Relaxed structures: amorphous Al0.9Mg0.1O1.05N0.26 on GaN

The learned potential PET-MAD made the insulator by melting and quenching. DFT then relaxed each cell, the stacks only partly.

A periodic stack with two interfaces, and hydrogen caps where the channel is cut (Al53Ga120H18Mg6N137O69), relaxed in r2SCAN:
403
Lattice="9.5674 5.5237 0 -9.5674 5.5237 0 0 0 47.9046" pbc="T T T"
Ga -3.15 5.518 0.049
Ga 0 5.516 0.047
Ga -4.781 8.253 0.039
Ga -1.621 8.264 0.047
Ga 1.528 8.317 -0.004
Ga -0.014 11.033 0.008
Ga -1.597 2.765 0.104
N -7.945 4.631 0.584
N -4.732 4.552 0.632
N 1.592 4.56 0.587
N 4.735 4.603 0.61
N 7.927 4.606 0.632
N 6.355 7.323 0.566
N 3.147 7.389 0.617
N -0.042 1.804 0.7
N -1.575 4.601 0.69
N -6.358 7.343 0.669
N -3.183 7.338 0.699
N -0.026 7.351 0.681
Ga -0.001 1.834 2.612
Ga -7.964 4.611 2.563
Ga -4.78 4.595 2.578
Ga -1.592 4.608 2.624
Ga 1.599 4.592 2.565
Ga 4.777 4.604 2.573
Ga 7.962 4.611 2.579
Ga -6.376 7.361 2.587
Ga -3.188 7.362 2.617
Ga -0.005 7.365 2.611
Ga 3.184 7.372 2.574
Ga 6.37 7.353 2.561
N 0 0 3.237
N -4.784 2.762 3.237
N -1.595 2.762 3.237
N 1.595 2.762 3.237
N 4.784 2.762 3.237
N -6.378 5.524 3.237
N -3.189 5.524 3.237
N 0 5.524 3.237
N 3.189 5.524 3.237
N 6.378 5.524 3.237
N -1.595 8.286 3.237
N 1.595 8.286 3.237
Ga 0 0 5.194
Ga -4.784 2.762 5.194
Ga -1.595 2.762 5.194
Ga 1.595 2.762 5.194
Ga 4.784 2.762 5.194
Ga -6.378 5.524 5.194
Ga -3.189 5.524 5.194
Ga 0 5.524 5.194
Ga 3.189 5.524 5.194
Ga 6.378 5.524 5.194
Ga -1.595 8.286 5.194
Ga 1.595 8.286 5.194
N -3.189 1.841 5.835
N 0 1.841 5.835
N 3.189 1.841 5.835
N -7.973 4.603 5.835
N -4.784 4.603 5.835
N -1.595 4.603 5.835
N 1.595 4.603 5.835
N 4.784 4.603 5.835
N 7.973 4.603 5.835
N -3.189 7.365 5.835
N 0 7.365 5.835
N 3.189 7.365 5.835
Ga -3.189 1.841 7.791
Ga 0 1.841 7.791
Ga 3.189 1.841 7.791
Ga -7.973 4.603 7.791
Ga -4.784 4.603 7.791
Ga -1.595 4.603 7.791
Ga 1.595 4.603 7.791
Ga 4.784 4.603 7.791
Ga 7.973 4.603 7.791
Ga -3.189 7.365 7.791
Ga 0 7.365 7.791
Ga 3.189 7.365 7.791
N 0 0 8.432
N -4.784 2.762 8.432
N -1.595 2.762 8.432
N 1.595 2.762 8.432
N 4.784 2.762 8.432
N -6.378 5.524 8.432
N -3.189 5.524 8.432
N 0 5.524 8.432
N 3.189 5.524 8.432
N 6.378 5.524 8.432
N -1.595 8.286 8.432
N 1.595 8.286 8.432
Ga 0 0 10.389
Ga -4.784 2.762 10.389
Ga -1.595 2.762 10.389
Ga 1.595 2.762 10.389
Ga 4.784 2.762 10.389
Ga -6.378 5.524 10.389
Ga -3.189 5.524 10.389
Ga 0 5.524 10.389
Ga 3.189 5.524 10.389
Ga 6.378 5.524 10.389
Ga -1.595 8.286 10.389
Ga 1.595 8.286 10.389
N -3.189 1.841 11.029
N 0 1.841 11.029
N 3.189 1.841 11.029
N -7.973 4.603 11.029
N -4.784 4.603 11.029
N -1.595 4.603 11.029
N 1.595 4.603 11.029
N 4.784 4.603 11.029
N 7.973 4.603 11.029
N -3.189 7.365 11.029
N 0 7.365 11.029
N 3.189 7.365 11.029
H -3.189 1.841 12.049
H 0 1.841 12.049
H 3.189 1.841 12.049
H -7.973 4.603 12.049
H -1.595 4.603 12.049
H 4.784 4.603 12.049
H -3.189 7.365 12.049
H 0 7.365 12.049
H 3.189 7.365 12.049
H -3.189 1.841 16.009
H 0 1.841 16.009
H 3.189 1.841 16.009
H -7.973 4.603 16.009
H -1.595 4.603 16.009
H 4.784 4.603 16.009
H -3.189 7.365 16.009
H 0 7.365 16.009
H 3.189 7.365 16.009
N -3.189 1.841 17.029
N 0 1.841 17.029
N 3.189 1.841 17.029
N -7.973 4.603 17.029
N -4.784 4.603 17.029
N -1.595 4.603 17.029
N 1.595 4.603 17.029
N 4.784 4.603 17.029
N 7.973 4.603 17.029
N -3.189 7.365 17.029
N 0 7.365 17.029
N 3.189 7.365 17.029
Ga 0 0 17.669
Ga -4.784 2.762 17.669
Ga -1.595 2.762 17.669
Ga 1.595 2.762 17.669
Ga 4.784 2.762 17.669
Ga -6.378 5.524 17.669
Ga -3.189 5.524 17.669
Ga 0 5.524 17.669
Ga 3.189 5.524 17.669
Ga 6.378 5.524 17.669
Ga -1.595 8.286 17.669
Ga 1.595 8.286 17.669
N 0 0 19.626
N -4.784 2.762 19.626
N -1.595 2.762 19.626
N 1.595 2.762 19.626
N 4.784 2.762 19.626
N -6.378 5.524 19.626
N -3.189 5.524 19.626
N 0 5.524 19.626
N 3.189 5.524 19.626
N 6.378 5.524 19.626
N -1.595 8.286 19.626
N 1.595 8.286 19.626
Ga -3.189 1.841 20.266
Ga 0 1.841 20.266
Ga 3.189 1.841 20.266
Ga -7.973 4.603 20.266
Ga -4.784 4.603 20.266
Ga -1.595 4.603 20.266
Ga 1.595 4.603 20.266
Ga 4.784 4.603 20.266
Ga 7.973 4.603 20.266
Ga -3.189 7.365 20.266
Ga 0 7.365 20.266
Ga 3.189 7.365 20.266
N -3.189 1.841 22.223
N 0 1.841 22.223
N 3.189 1.841 22.223
N -7.973 4.603 22.223
N -4.784 4.603 22.223
N -1.595 4.603 22.223
N 1.595 4.603 22.223
N 4.784 4.603 22.223
N 7.973 4.603 22.223
N -3.189 7.365 22.223
N 0 7.365 22.223
N 3.189 7.365 22.223
Ga 0 0 22.863
Ga -4.784 2.762 22.863
Ga -1.595 2.762 22.863
Ga 1.595 2.762 22.863
Ga 4.784 2.762 22.863
Ga -6.378 5.524 22.863
Ga -3.189 5.524 22.863
Ga 0 5.524 22.863
Ga 3.189 5.524 22.863
Ga 6.378 5.524 22.863
Ga -1.595 8.286 22.863
Ga 1.595 8.286 22.863
N 0 0 24.82
N -4.784 2.762 24.82
N -1.595 2.762 24.82
N 1.595 2.762 24.82
N 4.784 2.762 24.82
N -6.378 5.524 24.82
N -3.189 5.524 24.82
N 0 5.524 24.82
N 3.189 5.524 24.82
N 6.378 5.524 24.82
N -1.595 8.286 24.82
N 1.595 8.286 24.82
Ga -0.006 1.851 25.43
Ga -1.595 4.611 25.45
Ga 1.612 4.598 25.434
Ga 7.971 4.611 25.427
Ga 0.007 7.37 25.448
Ga -3.192 1.847 25.473
Ga -4.798 4.595 25.493
Ga 4.792 4.596 25.476
Ga -6.37 7.364 25.482
Ga -3.201 7.372 25.478
Ga 3.189 7.385 25.498
Ga 1.605 10.119 25.479
N 7.985 4.629 27.344
N -3.18 1.87 27.429
N -0.022 1.892 27.364
N 3.21 1.857 27.425
N -4.805 4.593 27.445
N 1.674 4.603 27.363
N 4.839 4.614 27.446
N -1.582 4.655 27.414
N 0.002 7.366 27.392
N 1.591 10.115 27.438
N -3.22 7.397 27.461
N 3.184 7.43 27.472
Ga 0.002 0.038 27.934
Ga -1.601 2.803 28.03
Ga 1.612 2.76 27.987
Ga -3.213 5.545 28.005
Ga 0.071 5.531 27.954
Ga 3.263 5.557 28.019
Ga -1.591 8.311 27.97
Ga 6.436 5.552 28.053
Ga 1.545 8.301 28.15
Ga -4.764 2.768 28.182
Ga 4.756 2.811 28.168
Ga -6.407 5.52 28.183
O -0.019 0.126 29.788
O 1.234 2.577 29.825
O 0.576 5.283 29.752
O 3.455 5.827 29.839
O -1.45 8.637 29.758
O -1.57 3.3 29.91
O -3.518 5.442 29.881
O 6.685 5.574 29.893
O -4.327 2.664 30.02
N -6.519 5.75 30.039
O 1.242 7.915 30.011
O -4.884 8.186 30.071
Al 0.074 3.739 30.462
Al 8.125 4.783 30.498
Al 1.907 6.321 30.484
Al -4.899 6.418 30.508
Al 1.43 0.917 30.588
Al -3.154 3.838 30.619
Mg 5.173 6.269 30.951
Al -0.351 8.103 31.071
Al 4.329 3.175 31.887
O -0.653 6.65 31.877
N -0.782 9.605 32.041
O 0.189 3.938 32.154
O 2.036 6.129 32.17
O -4.599 6.826 32.212
O 5.139 4.69 32.283
N 1.103 1.031 32.397
O -3.149 4.127 32.353
Al 0.403 5.629 32.708
N 2.842 3.13 32.925
Al 0.208 10.667 32.994
Mg -6.488 6.667 33.223
O 6.4 6.872 33.184
Al 0.98 2.713 33.278
Al -3.794 5.521 33.395
Mg 2.871 5.037 33.627
Al -2.65 2.939 33.726
Al 5.732 5.371 33.838
O -0.93 2.811 34.148
O -5.475 5.312 34.086
O -2.446 6.473 34.134
O 0.937 5.321 34.32
O 0.671 10.375 34.647
O 4.261 5.887 34.708
O 6.509 4.078 34.925
N -3.363 4.074 35.028
Al -2.139 7.983 35.066
O 1.237 2.221 35.173
Al -5.124 4.298 35.483
Al -2.308 5.411 35.744
Al -0.363 2.991 35.808
Al 1.234 9.018 35.775
Al 0.807 0.654 35.879
Al 0.618 6.025 35.875
N -0.185 7.812 35.893
N 3.139 8.549 36.092
Al 3.734 6.661 36.26
N -0.69 4.737 36.489
N -2.715 7.028 36.624
O -0.573 1.393 36.735
O 2.189 5.836 36.67
Al 5.866 4.354 36.79
O 4.572 3.097 36.926
O -8.1 4.948 36.927
O -5.303 5.369 36.99
Al -4.387 7.002 37.44
N 4.947 5.879 37.458
Al -1.398 8.051 37.541
Al -6.593 4.25 37.602
N -2.023 9.805 37.674
Mg 3.04 4.305 37.806
Al 8.4 5.867 38.129
Al -0.552 5.135 38.309
O 0.961 4.426 38.846
O -0.756 6.942 38.776
Al 5.747 6.194 39.084
O -4.261 6.84 39.15
O 2.342 9.086 39.065
N -2.167 1.531 39.296
O 0.164 0.174 39.389
O 3.458 3.378 39.452
O -1.833 4.744 39.47
Al -7.958 4.843 40.101
Al -5.632 7.306 40.068
Al -2.166 3.184 40.227
O -6.828 6.109 40.345
Mg 1.58 7.518 40.274
Al -1.455 6.424 40.495
Al -0.765 1.115 40.59
Al 0.787 4.318 40.607
N 4.953 5.859 40.65
Al 3.961 4.369 40.803
O 0.206 5.991 40.968
N -0.472 2.919 41.153
O 0.906 9.19 41.294
O -1.736 8.122 41.367
O -3.499 3.138 41.517
O 2.327 4.506 41.508
O 4.706 2.758 41.565
O -2.841 5.918 41.649
O 3.007 7.624 41.66
O 8.32 5.486 41.776
Al 4.722 7.241 41.859
Al -3.214 7.578 42.159
Al -0.73 9.378 42.218
Al -3.194 4.518 42.678
Al 1.858 8.26 42.924
Al -0.436 3.13 43.011
Al 2.152 4.908 43.24
Al 4.183 2.841 43.376
Mg 7.224 6.07 43.353
O 5.318 6.816 43.515
O -6.558 7.166 43.623
O 0.234 8.793 43.612
O 0.87 3.916 43.75
O -1.724 4.256 43.65
O 1.688 6.555 43.715
O 3.808 4.513 43.751
O -0.815 1.659 43.874
N -3.706 7.74 43.885
O -4.266 4.91 43.973
O 2.902 9.042 43.989
O -1.95 9.833 44.034
Al -5.427 4.007 44.979
Al 4.596 6.355 45.105
Al -4.134 6.395 45.163
Al -6.912 6.765 45.216
Al -3.181 9.06 45.167
Al -0.452 9.332 45.163
Al -1.396 4.615 45.378
Al 1.367 6.632 45.427
Al -0.214 1.681 45.498
O 5.849 5.283 45.921
O 4.727 8.09 45.946
O 9.269 5.443 46.03
N -5.771 5.559 45.983
O 0.008 5.577 46.033
O 2.982 5.992 46.016
N 1.425 2.08 46.123
O -2.787 5.54 46.089
O 1.004 8.244 46.098
O -1.734 8.511 46.133
O -1.317 2.985 46.166
O -4.466 8.055 46.151
Ga -6.287 5.532 47.824
Ga 6.322 5.475 47.795
Ga 4.765 8.258 47.835
Ga 1.585 2.664 47.854
Ga 3.151 5.54 47.871

A periodic stack with two interfaces, and hydrogen caps where the channel is cut (Al53Ga120H18Mg6N137O69), relaxed in r2SCAN:
403
Lattice="9.5674 5.5237 0 -9.5674 5.5237 0 0 0 45.9149" pbc="T T T"
Ga 4.682 2.811 0.015
Ga 1.607 8.316 0
Ga -1.614 2.754 0.059
Ga -1.654 8.263 0.077
Ga -6.451 5.513 0.152
Ga 4.777 8.256 0.158
N -1.663 4.649 0.529
N 1.578 4.602 0.53
N 3.135 1.856 0.643
N -4.803 4.613 0.641
N 4.747 4.635 0.638
N -3.294 7.386 0.637
N -0.015 7.364 0.626
N -0.02 1.858 0.662
N 6.386 7.332 0.699
N 3.16 7.369 0.703
N -1.598 10.108 0.657
N 1.53 10.138 0.71
Ga 1.595 4.603 2.54
Ga 0.005 1.839 2.595
Ga 3.18 1.853 2.601
Ga -4.779 4.609 2.609
Ga -1.603 4.615 2.554
Ga 4.781 4.614 2.587
Ga 7.977 4.607 2.594
Ga -3.206 7.368 2.597
Ga 0.005 7.366 2.578
Ga 3.178 7.36 2.622
Ga 6.385 7.353 2.623
Ga 1.576 10.124 2.622
N 0 0 3.237
N -4.784 2.762 3.237
N -1.595 2.762 3.237
N 1.595 2.762 3.237
N 4.784 2.762 3.237
N -6.378 5.524 3.237
N -3.189 5.524 3.237
N 0 5.524 3.237
N 3.189 5.524 3.237
N 6.378 5.524 3.237
N -1.595 8.286 3.237
N 1.595 8.286 3.237
Ga 0 0 5.194
Ga -4.784 2.762 5.194
Ga -1.595 2.762 5.194
Ga 1.595 2.762 5.194
Ga 4.784 2.762 5.194
Ga -6.378 5.524 5.194
Ga -3.189 5.524 5.194
Ga 0 5.524 5.194
Ga 3.189 5.524 5.194
Ga 6.378 5.524 5.194
Ga -1.595 8.286 5.194
Ga 1.595 8.286 5.194
N -3.189 1.841 5.834
N 0 1.841 5.834
N 3.189 1.841 5.834
N -7.973 4.603 5.834
N -4.784 4.603 5.834
N -1.595 4.603 5.834
N 1.595 4.603 5.834
N 4.784 4.603 5.834
N 7.973 4.603 5.834
N -3.189 7.365 5.834
N 0 7.365 5.834
N 3.189 7.365 5.834
Ga -3.189 1.841 7.792
Ga 0 1.841 7.792
Ga 3.189 1.841 7.792
Ga -7.973 4.603 7.792
Ga -4.784 4.603 7.792
Ga -1.595 4.603 7.792
Ga 1.595 4.603 7.792
Ga 4.784 4.603 7.792
Ga 7.973 4.603 7.792
Ga -3.189 7.365 7.792
Ga 0 7.365 7.792
Ga 3.189 7.365 7.792
N 0 0 8.432
N -4.784 2.762 8.432
N -1.595 2.762 8.432
N 1.595 2.762 8.432
N 4.784 2.762 8.432
N -6.378 5.524 8.432
N -3.189 5.524 8.432
N 0 5.524 8.432
N 3.189 5.524 8.432
N 6.378 5.524 8.432
N -1.595 8.286 8.432
N 1.595 8.286 8.432
Ga 0 0 10.389
Ga -4.784 2.762 10.389
Ga -1.595 2.762 10.389
Ga 1.595 2.762 10.389
Ga 4.784 2.762 10.389
Ga -6.378 5.524 10.389
Ga -3.189 5.524 10.389
Ga 0 5.524 10.389
Ga 3.189 5.524 10.389
Ga 6.378 5.524 10.389
Ga -1.595 8.286 10.389
Ga 1.595 8.286 10.389
N -3.189 1.841 11.029
N 0 1.841 11.029
N 3.189 1.841 11.029
N -7.973 4.603 11.029
N -4.784 4.603 11.029
N -1.595 4.603 11.029
N 1.595 4.603 11.029
N 4.784 4.603 11.029
N 7.973 4.603 11.029
N -3.189 7.365 11.029
N 0 7.365 11.029
N 3.189 7.365 11.029
H -3.189 1.841 12.049
H 0 1.841 12.049
H 3.189 1.841 12.049
H -7.973 4.603 12.049
H -1.595 4.603 12.049
H 4.784 4.603 12.049
H -3.189 7.365 12.049
H 0 7.365 12.049
H 3.189 7.365 12.049
H -3.189 1.841 16.009
H 0 1.841 16.009
H 3.189 1.841 16.009
H -7.973 4.603 16.009
H -1.595 4.603 16.009
H 4.784 4.603 16.009
H -3.189 7.365 16.009
H 0 7.365 16.009
H 3.189 7.365 16.009
N -3.189 1.841 17.029
N 0 1.841 17.029
N 3.189 1.841 17.029
N -7.973 4.603 17.029
N -4.784 4.603 17.029
N -1.595 4.603 17.029
N 1.595 4.603 17.029
N 4.784 4.603 17.029
N 7.973 4.603 17.029
N -3.189 7.365 17.029
N 0 7.365 17.029
N 3.189 7.365 17.029
Ga 0 0 17.669
Ga -4.784 2.762 17.669
Ga -1.595 2.762 17.669
Ga 1.595 2.762 17.669
Ga 4.784 2.762 17.669
Ga -6.378 5.524 17.669
Ga -3.189 5.524 17.669
Ga 0 5.524 17.669
Ga 3.189 5.524 17.669
Ga 6.378 5.524 17.669
Ga -1.595 8.286 17.669
Ga 1.595 8.286 17.669
N 0 0 19.626
N -4.784 2.762 19.626
N -1.595 2.762 19.626
N 1.595 2.762 19.626
N 4.784 2.762 19.626
N -6.378 5.524 19.626
N -3.189 5.524 19.626
N 0 5.524 19.626
N 3.189 5.524 19.626
N 6.378 5.524 19.626
N -1.595 8.286 19.626
N 1.595 8.286 19.626
Ga -3.189 1.841 20.266
Ga 0 1.841 20.266
Ga 3.189 1.841 20.266
Ga -7.973 4.603 20.266
Ga -4.784 4.603 20.266
Ga -1.595 4.603 20.266
Ga 1.595 4.603 20.266
Ga 4.784 4.603 20.266
Ga 7.973 4.603 20.266
Ga -3.189 7.365 20.266
Ga 0 7.365 20.266
Ga 3.189 7.365 20.266
N -3.189 1.841 22.223
N 0 1.841 22.223
N 3.189 1.841 22.223
N -7.973 4.603 22.223
N -4.784 4.603 22.223
N -1.595 4.603 22.223
N 1.595 4.603 22.223
N 4.784 4.603 22.223
N 7.973 4.603 22.223
N -3.189 7.365 22.223
N 0 7.365 22.223
N 3.189 7.365 22.223
Ga 0 0 22.863
Ga -4.784 2.762 22.863
Ga -1.595 2.762 22.863
Ga 1.595 2.762 22.863
Ga 4.784 2.762 22.863
Ga -6.378 5.524 22.863
Ga -3.189 5.524 22.863
Ga 0 5.524 22.863
Ga 3.189 5.524 22.863
Ga 6.378 5.524 22.863
Ga -1.595 8.286 22.863
Ga 1.595 8.286 22.863
N 0 0 24.82
N -4.784 2.762 24.82
N -1.595 2.762 24.82
N 1.595 2.762 24.82
N 4.784 2.762 24.82
N -6.378 5.524 24.82
N -3.189 5.524 24.82
N 0 5.524 24.82
N 3.189 5.524 24.82
N 6.378 5.524 24.82
N -1.595 8.286 24.82
N 1.595 8.286 24.82
Ga -0.009 7.365 25.415
Ga 3.211 7.371 25.449
Ga -3.188 1.846 25.524
Ga 0 1.841 25.515
Ga 3.184 1.85 25.495
Ga -7.975 4.619 25.454
Ga -4.77 4.585 25.5
Ga -1.591 4.598 25.462
Ga 1.588 4.59 25.451
Ga 4.804 4.596 25.454
Ga -3.193 7.365 25.457
Ga -1.581 10.13 25.478
N 0.009 7.389 27.325
N -7.932 4.622 27.398
N -1.546 4.599 27.378
N 1.614 4.572 27.387
N 4.86 4.596 27.389
N -3.182 7.363 27.376
N 3.249 7.361 27.408
N -1.521 10.127 27.428
N -3.166 1.831 27.511
N 0.016 1.825 27.489
N 3.184 1.847 27.464
N -4.714 4.536 27.479
Ga 3.243 5.482 27.881
Ga 1.611 8.284 27.861
Ga -6.3 5.512 28.034
Ga -3.114 5.535 28.022
Ga 0.023 5.566 27.992
Ga -1.576 8.275 28.011
Ga 1.589 2.763 28.147
Ga -9.512 5.51 28.149
Ga 6.461 5.491 28.083
Ga -4.756 8.274 28.106
Ga -1.568 2.789 28.177
Ga 4.814 8.221 28.254
O 3.152 5.513 29.746
O 1.713 8.258 29.729
O -1.71 8.21 29.84
O -6.275 5.267 29.851
O 6.672 5.329 29.942
O -2.936 5.631 29.857
N 0.155 5.807 29.865
N 4.797 2.845 29.966
N -1.498 2.996 30.046
O -9.189 5.425 30.038
O 1.335 2.977 30.078
Al 1.77 6.531 30.3
O 4.904 7.865 30.284
Al 1.84 9.974 30.398
Al -0.118 4.129 30.593
Al 3.908 4.208 30.755
Al -3.146 8.852 30.77
Al -2.675 4.186 30.942
Al -1.379 6.704 30.911
Mg -4.636 6.39 31.047
Al 5.835 6.421 31.105
Mg -0.813 1.305 31.168
Al 2.055 2.451 31.684
O -1.262 4.956 31.807
Al -5.362 3.286 31.858
O 2.663 4.064 32.042
N 5.078 4.975 31.999
O 2.134 6.59 32.002
O 2.398 9.313 31.953
N -4.06 4.533 32.092
N -2.893 7.476 32.056
O -2.539 1.547 32.247
O -6.246 6.866 32.176
O -0.275 7.673 32.215
O 0.598 1.905 32.502
Al 1.352 8.024 32.653
Al 3.494 5.67 32.778
N 4.31 7.495 33.17
Al -1.646 7.679 33.37
Al -3.201 5.206 33.627
Al -3.448 2.039 33.723
Mg 6.159 4.42 33.866
Al -6.19 6.496 33.873
Al 0.919 1.667 34.249
O -7.688 5.6 34.348
O -1.667 9.109 34.339
O 1.578 8.145 34.374
O -1.813 6.243 34.494
O 2.508 2.505 34.605
O 3.088 5.552 34.554
N -3.005 3.607 34.697
N -4.702 5.878 34.727
Al 3.265 7.385 34.703
O 6.175 6.16 34.822
O 4.984 3.356 35.098
O -0.349 2.12 35.225
Al 3.323 3.953 35.313
Al 1.974 9.636 35.339
Al -4.473 4.239 35.727
Al -1.623 3.066 35.833
Al -4.403 7.317 35.863
N 3.536 8.748 35.88
Mg -0.926 9.269 36.097
Al -1.527 6.136 36.275
Al 6.313 6.2 36.554
O 0.852 10.075 36.62
O -0.95 4.476 36.82
O -3.111 6.673 36.908
O -2.405 2.086 37.05
O 3.184 4.199 37.054
O 7.24 4.755 37.06
O -0.583 7.433 37.072
O -5.561 7.133 37.295
O 4.698 6.532 37.371
N -4.285 4.255 37.596
Al 3.976 8.446 37.724
Al -4.388 5.976 38.067
Al 2.979 2.814 38.226
Al -8.163 4.77 38.285
Al 4.048 5.182 38.338
O 2.327 8.744 38.447
Al -0.234 3.95 38.463
Mg -3.006 2.982 38.667
Al 7.651 4.658 38.737
Al -0.691 7.321 38.83
N 1.406 3.369 39.018
O -7.007 5.87 39.144
O 4.474 3.546 39.161
O -1.066 5.593 39.207
O -1.142 2.638 39.329
O -2.066 8.481 39.343
N -0.19 10.605 39.349
O 6.382 5.608 39.474
O 2.924 5.886 39.493
O 4.34 8.08 39.582
O -3.816 6.524 39.674
Al 2.495 7.606 39.859
O 0.592 7.85 39.968
Al -3.772 8.271 40.079
Al -0.594 1.215 40.236
Al -2.445 5.557 40.326
O -3.169 4.042 40.407
Al 0.152 9.394 40.746
Al -7.261 6.025 40.84
Al 1.108 3.457 40.852
Al -4.552 3.252 41.012
Al 6.213 6.009 41.129
O 0.944 1.592 41.204
Al 2.87 5.409 41.247
O 1 5.307 41.31
O 2.832 7.206 41.649
O 1.584 10.112 41.611
O 2.697 3.646 41.722
O 4.717 5.163 41.677
N 7.993 6.208 41.776
O -3.58 8.232 41.82
O -1.78 6.055 41.928
O 5.72 7.49 41.934
O -6.067 6.634 42.045
O -0.353 3.367 42.083
O -0.768 8.992 42.153
O -5.481 3.965 42.286
Al -0.324 5.053 42.417
Al -2.759 7.216 42.942
Al -0.243 1.809 43.026
Al 2.933 2.528 43.007
Al 8.091 4.851 43.054
Al -5.253 5.45 43.11
Al 3.365 7.724 43.266
Al 4.785 4.754 43.379
Mg 0.049 7.642 43.36
Al 1.542 10.139 43.431
Al 6.403 7.276 43.527
O -3.764 6 43.921
N 0.017 0.022 43.966
O 1.429 2.452 43.968
N 6.431 5.402 43.974
O -0.037 5.749 43.988
O 3.471 5.862 44.002
N 1.795 8.417 44.041
O -1.656 2.435 44.141
O 4.248 3.16 44.072
O -6.604 5.463 44.225
O -1.786 8.038 44.171
O 4.932 8.046 44.255
Ga 1.538 2.731 45.833
Ga -0.024 5.546 45.821
Ga -3.291 5.588 45.831
Ga -0.031 0.021 45.864
Ga 6.392 5.483 45.903
Ga 3.174 5.587 45.854
